Relaxed surfaces of Eu2Ni3Sb4 (P-4m2)

Miller indices refer to the conventional cell with roughly a = 4.4 Å, c = 10.6 Å. A slab's termination, or an adsorbate's site, needn't be the most stable one. Unless it was free, the lattice is the bulk crystal's, which may come from another functional.

A (001) slab (4 Eu, 6 Ni and 8 Sb atoms), relaxed in RPBE with the first 10 atoms held:
18
Lattice="6.2645 0 0 0 6.2603 0 0 0 24.7296" pbc="T T F"
Sb 4.698 1.565 6.656
Sb 1.566 4.695 6.656
Ni 3.132 0 7.68
Ni 0 3.13 7.68
Sb 1.566 1.565 8.695
Sb 4.698 4.695 8.695
Eu 4.698 1.565 10.243
Eu 1.566 4.695 10.243
Sb 1.566 1.565 11.737
Sb 4.698 4.695 11.737
Ni 0 0 13.044
Ni 3.132 0 12.999
Ni 0 3.13 12.999
Ni 3.132 3.13 13.044
Sb 4.698 1.565 14.422
Sb 1.566 4.695 14.422
Eu 1.566 1.565 15.245
Eu 4.698 4.695 15.245

A (001) slab with C added as an adsorbate (1 C, 4 Eu, 6 Ni and 8 Sb atoms), relaxed in RPBE with the first 10 atoms held:
19
Lattice="0 6.2603 0 -6.2645 0 0 0 0 24.7296" pbc="T T F"
Sb -1.566 1.565 6.656
Sb -4.698 4.695 6.656
Ni -3.132 0 7.68
Ni 0 3.13 7.68
Sb -4.698 1.565 8.695
Sb -1.566 4.695 8.695
Eu -1.566 1.565 10.243
Eu -4.698 4.695 10.243
Sb -4.698 1.565 11.737
Sb -1.566 4.695 11.737
Ni -2.959 0.171 12.949
Ni -0.244 0.244 12.947
Ni -0.169 2.96 12.95
Ni -3.069 3.067 13.009
Sb -4.745 4.744 13.976
Sb -1.678 1.679 14.63
Eu -4.817 1.454 15.418
Eu -1.451 4.815 15.42
C -5.361 5.362 15.898

A (001) slab with C added as an adsorbate (1 C, 4 Eu, 6 Ni and 8 Sb atoms), relaxed in RPBE with the first 12 atoms held:
19
Lattice="0 6.2603 0 -6.2645 0 0 0 0 24.7296" pbc="T T F"
Eu -4.698 1.565 6.999
Eu -1.566 4.695 6.999
Sb -1.566 1.565 7.825
Sb -4.698 4.695 7.825
Ni -3.132 0 9.233
Ni 0 0 9.233
Ni -3.132 3.13 9.233
Ni 0 3.13 9.233
Sb -4.698 1.565 10.493
Sb -1.566 4.695 10.493
Eu -1.566 1.565 11.987
Eu -4.698 4.695 11.987
Sb -4.372 1.891 13.568
Sb -1.873 4.389 13.643
C -0.179 6.072 13.668
Ni -3.168 0.011 14.504
Ni -6.254 3.095 14.5
Sb -1.068 1.048 15.434
Sb -5.212 5.188 15.44

A (001) slab (4 Eu, 6 Ni and 8 Sb atoms), relaxed in RPBE with the first 12 atoms held:
18
Lattice="0 6.2603 0 -6.2645 0 0 0 0 24.7296" pbc="T T F"
Eu -4.698 1.565 6.999
Eu -1.566 4.695 6.999
Sb -1.566 1.565 7.825
Sb -4.698 4.695 7.825
Ni -3.132 0 9.233
Ni 0 0 9.233
Ni -3.132 3.13 9.233
Ni 0 3.13 9.233
Sb -4.698 1.565 10.493
Sb -1.566 4.695 10.493
Eu -1.566 1.565 11.987
Eu -4.698 4.695 11.987
Sb -5.144 1.176 13.57
Sb -1.337 4.811 13.783
Ni -5.545 3.451 14.448
Ni -3.054 0.247 14.529
Sb -3.018 2.72 15.198
Sb -4.535 5.103 16.015

A (001) slab with CH3 added as an adsorbate (1 C, 4 Eu, 3 H, 6 Ni and 8 Sb atoms), relaxed in RPBE with the first 12 atoms held:
22
Lattice="0 6.2603 0 -6.2645 0 0 0 0 24.7296" pbc="T T F"
Eu -4.698 1.565 6.999
Eu -1.566 4.695 6.999
Sb -1.566 1.565 7.825
Sb -4.698 4.695 7.825
Ni -3.132 0 9.233
Ni 0 0 9.233
Ni -3.132 3.13 9.233
Ni 0 3.13 9.233
Sb -4.698 1.565 10.493
Sb -1.566 4.695 10.493
Eu -1.566 1.565 11.987
Eu -4.698 4.695 11.987
Sb -4.321 1.945 13.691
Sb -1.948 4.317 13.693
Ni -3.112 0.009 14.492
Ni -0.011 3.108 14.488
Sb -5.25 5.245 15.44
Sb -1.086 1.084 15.504
H -4.057 3.931 17.547
C -4.776 4.758 17.546
H -5.705 4.461 18.048
H -4.342 5.647 18.019

A (001) slab with CH3 added as an adsorbate (1 C, 4 Eu, 3 H, 6 Ni and 8 Sb atoms), relaxed in RPBE with the first 10 atoms held:
22
Lattice="0 6.2603 0 -6.2645 0 0 0 0 24.7296" pbc="T T F"
Sb -1.566 1.565 6.656
Sb -4.698 4.695 6.656
Ni -3.132 0 7.68
Ni 0 3.13 7.68
Sb -4.698 1.565 8.695
Sb -1.566 4.695 8.695
Eu -1.566 1.565 10.243
Eu -4.698 4.695 10.243
Sb -4.698 1.565 11.737
Sb -1.566 4.695 11.737
Ni -3.134 6.257 12.895
Ni -0.001 0.002 13.036
Ni -3.134 3.132 13.036
Ni -0.002 3.128 13.026
Sb -1.657 1.477 14.348
Sb -4.615 4.782 14.35
Eu -4.89 1.753 15.45
Eu -1.383 4.51 15.452
C -0.063 3.187 17.395
H -1.079 2.943 17.781
H -6.083 4.202 17.782
H -5.674 2.532 18.014

A (001) slab (4 Eu, 6 Ni and 8 Sb atoms), relaxed in RPBE with the first 12 atoms held:
18
Lattice="0 6.2603 0 -6.2645 0 0 0 0 24.7296" pbc="T T F"
Eu -4.698 1.565 6.999
Eu -1.566 4.695 6.999
Sb -1.566 1.565 7.825
Sb -4.698 4.695 7.825
Ni -3.132 0 9.233
Ni 0 0 9.233
Ni -3.132 3.13 9.233
Ni 0 3.13 9.233
Sb -4.698 1.565 10.493
Sb -1.566 4.695 10.493
Eu -1.566 1.565 11.987
Eu -4.698 4.695 11.987
Sb -5.061 1.206 13.672
Sb -1.206 5.057 13.672
Ni -3.133 0.003 14.488
Ni -0.003 3.131 14.491
Sb -2.1 2.099 15.41
Sb -4.173 4.171 15.41

A (001) slab (4 Eu, 6 Ni and 8 Sb atoms), relaxed in RPBE with the first 10 atoms held:
18
Lattice="0 6.2603 0 -6.2645 0 0 0 0 24.7296" pbc="T T F"
Sb -1.566 1.565 6.656
Sb -4.698 4.695 6.656
Ni -3.132 0 7.68
Ni 0 3.13 7.68
Sb -4.698 1.565 8.695
Sb -1.566 4.695 8.695
Eu -1.566 1.565 10.243
Eu -4.698 4.695 10.243
Sb -4.698 1.565 11.737
Sb -1.566 4.695 11.737
Ni -0.002 0.003 13.037
Ni -3.135 3.134 13.037
Ni -0.005 3.124 12.995
Ni -3.138 6.254 12.995
Sb -1.573 1.563 14.415
Sb -4.705 4.693 14.416
Eu -4.704 1.563 15.238
Eu -1.572 4.693 15.238
